Relaxed point defects in B5PAs4 (R3m)

Each is one defect in a periodic cell, named by the atoms that it adds and removes. Nearby atoms may have rearranged, and its site needn't be the most stable one. Unless it was free, the lattice is the bulk crystal's, which may come from another functional.

One interstitial H atom (As36B45HP9, charge -1), loosely relaxed in r2SCAN:
91
Lattice="-5.0117 -8.6805 0 5.0117 -8.6805 0 0 -1.929 13.7159" pbc="T T T"
B -3.344 -11.569 0.016
B -1.676 -8.682 0.018
B 1.669 -8.68 0.023
B 5.011 -8.682 0.019
B -3.348 -5.833 -0.001
B -0.002 -5.785 0.023
B 3.336 -5.786 0.023
B -1.636 -2.872 0
H 1.707 -12.522 0.893
P 1.657 -14.532 1.946
P -0.061 -11.552 1.944
P 3.406 -11.535 1.95
P 0 -17.361 1.974
P -1.671 -14.468 1.976
P -3.339 -11.575 1.972
P -1.666 -8.679 1.971
P 1.673 -8.688 1.976
P -0.005 -5.782 1.976
B 1.672 -12.536 2.109
B 0.01 -15.449 2.594
B -1.677 -12.524 2.595
B -3.336 -9.643 2.592
B -0.008 -9.648 2.594
B 3.367 -9.641 2.595
B -1.678 -6.758 2.593
B 1.671 -6.752 2.592
B 0.017 -3.839 2.593
As 0.012 -15.429 4.703
As -1.659 -12.532 4.704
As 1.676 -12.541 4.697
As 0.005 -9.655 4.705
As 3.349 -9.653 4.704
As -3.334 -9.642 4.701
As 1.675 -6.751 4.699
As -1.676 -6.744 4.704
As -0.002 -3.849 4.703
B 0.001 -17.359 5.405
B -1.666 -14.467 5.397
B 1.67 -14.456 5.429
B -3.338 -11.575 5.403
B 0.014 -11.582 5.426
B 3.332 -11.581 5.424
B -1.665 -8.677 5.404
B 1.674 -8.683 5.397
B 0 -5.785 5.397
As 0.001 -17.363 7.473
As -1.67 -14.468 7.465
As 1.67 -14.477 7.482
As -3.342 -11.57 7.47
As -0.007 -11.571 7.478
As 3.346 -11.571 7.476
As -1.674 -8.681 7.473
As 1.671 -8.684 7.466
As -0.004 -5.787 7.465
B -0.003 -13.504 8.171
B -1.675 -10.609 8.176
B 1.668 -10.612 8.171
B -3.345 -7.72 8.184
B -0.002 -7.718 8.166
B 3.337 -7.718 8.165
B -1.674 -4.824 8.173
B 1.667 -4.825 8.158
B -0.002 -1.928 8.176
As -0.008 -13.506 10.238
As -1.678 -10.609 10.232
As 1.665 -10.612 10.237
As -3.347 -7.724 10.245
As -0.006 -7.719 10.235
As 3.334 -7.719 10.234
As -1.675 -4.826 10.239
As 1.663 -4.826 10.221
As -0.003 -1.929 10.231
B -0.012 -15.438 10.939
B -1.688 -12.538 10.92
B 1.661 -12.539 10.939
B -3.349 -9.658 10.934
B -0.009 -9.649 10.939
B 3.333 -9.649 10.938
B -1.676 -6.758 10.941
B 1.661 -6.754 10.934
B -0.001 -3.857 10.922
As -0.009 -15.435 13.026
As -1.692 -12.532 12.997
As 1.666 -12.537 13.026
As -3.35 -9.664 13.005
As -0.005 -9.645 13.027
As 3.336 -9.645 13.026
As -1.674 -6.754 13.028
As 1.665 -6.751 13.024
As 0.01 -3.849 12.999
B -0.044 -13.48 13.712

One interstitial H atom (As76B95HP19, charge +1), loosely relaxed in r2SCAN:
191
Lattice="-13.3645 -5.787 0 -11.6939 8.6805 0 -6.6822 1.929 -13.7159" pbc="T T T"
B -18.371 -0.955 -13.688
B -15.029 -0.96 -13.689
B -21.713 -0.895 -13.668
B -26.711 1.935 -13.688
B -23.383 1.945 -13.687
B -20.037 1.944 -13.687
B -16.697 1.935 -13.689
B -13.359 1.933 -13.688
B -10.025 1.942 -13.684
B -28.391 4.825 -13.687
B -25.053 4.834 -13.689
B -21.722 4.82 -13.687
B -18.368 4.823 -13.687
B -15.019 4.828 -13.685
B -11.688 4.83 -13.687
B -23.379 7.724 -13.688
B -20.053 7.684 -13.685
B -16.64 7.706 -13.66
B -20.016 -3.758 -13.638
P -18.371 -0.961 -11.74
P -15.031 -0.961 -11.741
P -21.717 -0.946 -11.726
P -26.721 1.935 -11.74
P -23.384 1.938 -11.739
P -20.04 1.936 -11.739
P -16.7 1.932 -11.741
P -13.362 1.933 -11.741
P -10.025 1.937 -11.737
P -6.687 1.93 -11.71
P -28.395 4.827 -11.739
P -25.054 4.829 -11.741
P -21.714 4.825 -11.739
P -18.369 4.824 -11.739
P -15.029 4.826 -11.738
P -11.691 4.83 -11.74
P -23.383 7.721 -11.74
P -20.04 7.711 -11.736
P -16.693 7.715 -11.719
B -20.043 -1.917 -11.115
B -16.701 -1.926 -11.12
B -25.051 0.97 -11.119
B -21.712 0.979 -11.113
B -18.37 0.969 -11.12
B -15.03 0.966 -11.12
B -11.692 0.967 -11.12
B -8.359 0.961 -11.121
B -26.722 3.862 -11.119
B -23.384 3.864 -11.118
B -20.04 3.862 -11.118
B -16.698 3.86 -11.119
B -13.358 3.86 -11.12
B -10.021 3.866 -11.118
B -18.368 6.75 -11.115
B -25.054 6.755 -11.119
B -21.715 6.752 -11.119
B -15.02 6.752 -11.112
B -16.696 9.647 -11.114
As -20.044 -1.924 -9.011
As -16.702 -1.926 -9.015
As -13.363 -1.925 -9.013
As -25.053 0.968 -9.014
As -21.713 0.972 -9.01
As -18.372 0.968 -9.016
As -15.033 0.967 -9.016
As -11.693 0.968 -9.015
As -8.352 0.966 -9.012
As -26.724 3.861 -9.014
As -23.385 3.863 -9.014
As -20.043 3.863 -9.013
As -16.703 3.861 -9.014
As -13.361 3.861 -9.016
As -10.02 3.862 -9.013
As -21.715 6.755 -9.013
As -18.371 6.754 -9.009
As -15.029 6.754 -9.008
As -16.701 9.647 -9.009
B -16.701 -3.854 -8.312
B -21.715 -0.959 -8.312
B -18.373 -0.96 -8.313
B -15.034 -0.96 -8.312
B -11.693 -0.96 -8.312
B -23.386 1.936 -8.31
B -20.042 1.934 -8.311
B -16.703 1.932 -8.312
B -13.364 1.933 -8.313
B -10.023 1.933 -8.313
B -6.681 1.932 -8.313
B -25.056 4.825 -8.309
B -21.715 4.827 -8.311
B -18.373 4.826 -8.31
B -15.033 4.824 -8.311
B -11.692 4.827 -8.314
B -20.045 7.718 -8.311
B -16.701 7.718 -8.308
B -13.359 7.72 -8.31
As -16.698 -3.852 -6.245
As -21.707 -0.963 -6.248
As -18.369 -0.961 -6.246
As -15.028 -0.958 -6.246
As -11.688 -0.959 -6.246
As -8.347 -0.96 -6.243
As -23.379 1.932 -6.244
As -20.038 1.933 -6.245
As -16.7 1.934 -6.246
As -13.359 1.933 -6.247
As -10.016 1.933 -6.245
As -6.674 1.932 -6.245
As -25.052 4.826 -6.241
As -21.711 4.827 -6.244
As -18.371 4.827 -6.244
As -15.031 4.824 -6.245
As -11.686 4.825 -6.249
As -16.699 7.72 -6.241
As -13.359 7.718 -6.244
B -13.36 5.788 -5.554
B -10.015 5.789 -5.557
B -18.37 -2.888 -5.548
B -15.029 -2.885 -5.549
B -11.689 -2.888 -5.547
B -20.04 0.005 -5.549
B -16.701 0.006 -5.548
B -13.359 0.006 -5.547
B -10.019 0.005 -5.546
B -6.678 0.005 -5.546
B -25.056 2.894 -5.543
B -21.711 2.898 -5.549
B -18.371 2.899 -5.546
B -15.031 2.896 -5.548
B -11.689 2.897 -5.55
B -8.347 2.896 -5.549
B -20.042 5.792 -5.546
B -16.701 5.791 -5.547
B -15.028 8.688 -5.547
As -15.027 -2.878 -3.484
As -11.687 -2.886 -3.481
As -20.034 0.003 -3.481
As -16.699 0.007 -3.482
As -13.357 0.008 -3.479
As -10.014 0.004 -3.479
As -6.675 0.002 -3.479
As -3.337 0.005 -3.479
As -25.051 2.894 -3.47
As -21.704 2.895 -3.483
As -18.367 2.9 -3.479
As -15.03 2.895 -3.481
As -11.685 2.893 -3.482
As -8.34 2.893 -3.481
As -5.005 2.899 -3.48
As -20.039 5.791 -3.479
As -16.7 5.791 -3.48
As -13.367 5.779 -3.49
As -9.999 5.779 -3.495
B -15.032 -4.806 -2.785
B -16.701 -1.92 -2.781
B -13.357 -1.92 -2.778
B -10.016 -1.925 -2.777
B -21.706 0.968 -2.781
B -18.368 0.972 -2.778
B -15.03 0.968 -2.777
B -11.685 0.968 -2.777
B -8.345 0.967 -2.778
B -5.008 0.971 -2.778
B -23.379 3.861 -2.79
B -20.039 3.864 -2.778
B -16.697 3.864 -2.777
B -13.36 3.854 -2.782
B -10.013 3.856 -2.785
B -6.675 3.863 -2.778
B -11.68 6.73 -2.812
B -18.37 6.756 -2.776
B -15.026 6.757 -2.782
As -16.715 -1.904 -0.694
As -13.352 -1.907 -0.691
As -10.014 -1.921 -0.692
As -6.676 -1.923 -0.69
As -21.69 0.973 -0.695
As -18.366 0.979 -0.692
As -15.031 0.968 -0.691
As -11.683 0.969 -0.69
As -8.346 0.971 -0.692
As -5.017 0.975 -0.691
As -1.739 1.074 -0.701
As -13.367 3.833 -0.695
As -10.015 3.849 -0.698
As -23.363 3.872 -0.713
As -20.04 3.867 -0.692
As -16.699 3.867 -0.692
As -6.673 3.868 -0.692
As -11.656 6.569 -0.743
As -15.023 6.76 -0.696
H -12.468 8.072 -0.561

One interstitial H atom (As76B95HP19, atomic moments summing to 0.6 μB), relaxed in r2SCAN:
191
Lattice="-13.3645 -5.787 0 -11.6939 8.6805 0 -6.6822 1.929 -13.7159" pbc="T T T"
B -21.715 -0.961 -13.695
B -18.375 -0.966 -13.694
B -15.032 -0.964 -13.695
B -26.695 1.947 -13.695
B -23.377 1.931 -13.696
B -20.04 1.928 -13.695
B -16.705 1.923 -13.696
B -13.359 1.923 -13.695
B -10.021 1.932 -13.695
B -6.683 1.935 -13.696
B -28.396 4.827 -13.692
B -25.05 4.83 -13.697
B -21.714 4.823 -13.696
B -18.378 4.821 -13.692
B -15.032 4.791 -13.695
B -11.687 4.822 -13.692
B -23.384 7.718 -13.696
B -20.052 7.718 -13.697
B -16.732 7.732 -13.695
H -15.024 6.76 -12.562
P -21.718 -0.962 -11.746
P -18.379 -0.969 -11.746
P -15.036 -0.967 -11.747
P -23.373 1.932 -11.747
P -20.043 1.926 -11.746
P -16.711 1.913 -11.747
P -13.361 1.917 -11.746
P -10.026 1.929 -11.746
P -6.691 1.937 -11.746
P -26.654 1.97 -11.743
P -15.04 4.739 -11.744
P -28.4 4.823 -11.744
P -25.05 4.834 -11.748
P -21.716 4.823 -11.747
P -18.38 4.82 -11.745
P -11.693 4.82 -11.744
P -23.388 7.716 -11.747
P -20.063 7.718 -11.747
P -16.78 7.753 -11.744
B -15.04 6.747 -11.304
B -20.052 -1.928 -11.126
B -16.707 -1.931 -11.124
B -25.029 0.968 -11.119
B -21.71 0.965 -11.126
B -18.378 0.954 -11.126
B -15.035 0.958 -11.124
B -11.691 0.958 -11.126
B -8.358 0.966 -11.125
B -16.716 3.828 -11.12
B -13.358 3.833 -11.119
B -26.709 3.877 -11.12
B -23.383 3.859 -11.125
B -20.047 3.854 -11.124
B -10.023 3.857 -11.124
B -21.725 6.75 -11.126
B -25.055 6.756 -11.127
B -18.406 6.754 -11.119
B -16.723 9.661 -11.119
As -20.051 -1.931 -9.019
As -16.709 -1.929 -9.019
As -13.367 -1.929 -9.021
As -25.054 0.962 -9.018
As -21.718 0.963 -9.019
As -18.38 0.96 -9.019
As -15.036 0.964 -9.018
As -11.696 0.964 -9.019
As -8.356 0.964 -9.019
As -26.728 3.861 -9.02
As -23.39 3.858 -9.019
As -20.05 3.856 -9.019
As -16.712 3.851 -9.019
As -13.364 3.853 -9.018
As -10.026 3.857 -9.018
As -18.386 6.748 -9.018
As -21.722 6.751 -9.02
As -15.038 6.75 -9.019
As -16.71 9.648 -9.018
B -16.708 -3.857 -8.315
B -21.721 -0.965 -8.313
B -18.381 -0.967 -8.314
B -15.038 -0.965 -8.315
B -11.698 -0.964 -8.315
B -23.388 1.929 -8.312
B -20.05 1.927 -8.314
B -16.71 1.925 -8.313
B -13.366 1.928 -8.312
B -10.026 1.929 -8.313
B -6.687 1.929 -8.313
B -25.061 4.825 -8.314
B -21.721 4.822 -8.314
B -18.381 4.82 -8.315
B -15.04 4.819 -8.324
B -11.696 4.821 -8.314
B -20.053 7.716 -8.313
B -16.712 7.715 -8.324
B -13.365 7.716 -8.325
As -15.036 4.821 -6.251
As -16.706 7.716 -6.252
As -13.364 7.717 -6.252
As -16.705 -3.857 -6.248
As -21.718 -0.965 -6.245
As -18.377 -0.965 -6.246
As -15.034 -0.965 -6.249
As -11.693 -0.966 -6.248
As -8.353 -0.964 -6.247
As -23.385 1.928 -6.245
As -20.045 1.928 -6.246
As -16.705 1.928 -6.247
As -13.362 1.928 -6.246
As -10.023 1.929 -6.245
As -6.683 1.929 -6.246
As -25.058 4.823 -6.248
As -21.717 4.821 -6.246
As -18.376 4.822 -6.249
As -11.694 4.823 -6.246
B -16.706 -0.001 -5.55
B -25.058 2.895 -5.55
B -16.706 5.788 -5.553
B -13.368 5.788 -5.553
B -15.036 8.681 -5.553
B -18.378 -2.893 -5.547
B -15.036 -2.892 -5.549
B -11.695 -2.894 -5.548
B -20.049 0 -5.545
B -13.365 0 -5.548
B -10.026 0 -5.549
B -6.684 0 -5.55
B -21.717 2.893 -5.546
B -18.376 2.895 -5.55
B -15.035 2.892 -5.549
B -11.694 2.895 -5.546
B -8.354 2.895 -5.545
B -20.048 5.787 -5.549
B -10.024 5.787 -5.544
As -15.034 -2.892 -3.481
As -11.693 -2.895 -3.481
As -20.045 0.001 -3.476
As -16.702 0 -3.484
As -13.36 -0.001 -3.48
As -10.022 -0.002 -3.483
As -6.68 0 -3.483
As -3.34 0.002 -3.483
As -25.057 2.895 -3.484
As -21.713 2.891 -3.477
As -18.371 2.896 -3.483
As -15.031 2.892 -3.481
As -11.69 2.894 -3.477
As -8.351 2.895 -3.476
As -5.01 2.894 -3.479
As -20.046 5.786 -3.481
As -16.704 5.788 -3.483
As -13.365 5.787 -3.485
As -10.021 5.787 -3.475
B -15.034 -4.82 -2.782
B -16.705 -1.927 -2.78
B -13.363 -1.929 -2.78
B -10.024 -1.93 -2.781
B -21.715 0.965 -2.771
B -18.369 0.969 -2.786
B -15.032 0.963 -2.781
B -11.691 0.964 -2.779
B -8.352 0.961 -2.785
B -5.011 0.966 -2.781
B -23.386 3.857 -2.779
B -20.044 3.858 -2.78
B -16.701 3.86 -2.783
B -13.363 3.859 -2.781
B -10.022 3.859 -2.771
B -6.681 3.859 -2.773
B -18.376 6.752 -2.782
B -15.035 6.754 -2.784
B -11.698 6.755 -2.786
As -16.702 -1.926 -0.694
As -13.362 -1.928 -0.694
As -10.023 -1.931 -0.695
As -6.678 -1.93 -0.695
As -8.35 0.948 -0.704
As -21.714 0.97 -0.68
As -18.356 0.977 -0.705
As -15.027 0.965 -0.694
As -11.69 0.965 -0.693
As -5.01 0.965 -0.693
As -1.67 0.97 -0.695
As -23.386 3.859 -0.693
As -20.044 3.86 -0.694
As -16.699 3.864 -0.696
As -13.364 3.861 -0.694
As -10.025 3.857 -0.681
As -6.676 3.859 -0.682
As -15.036 6.757 -0.696
As -11.708 6.762 -0.705
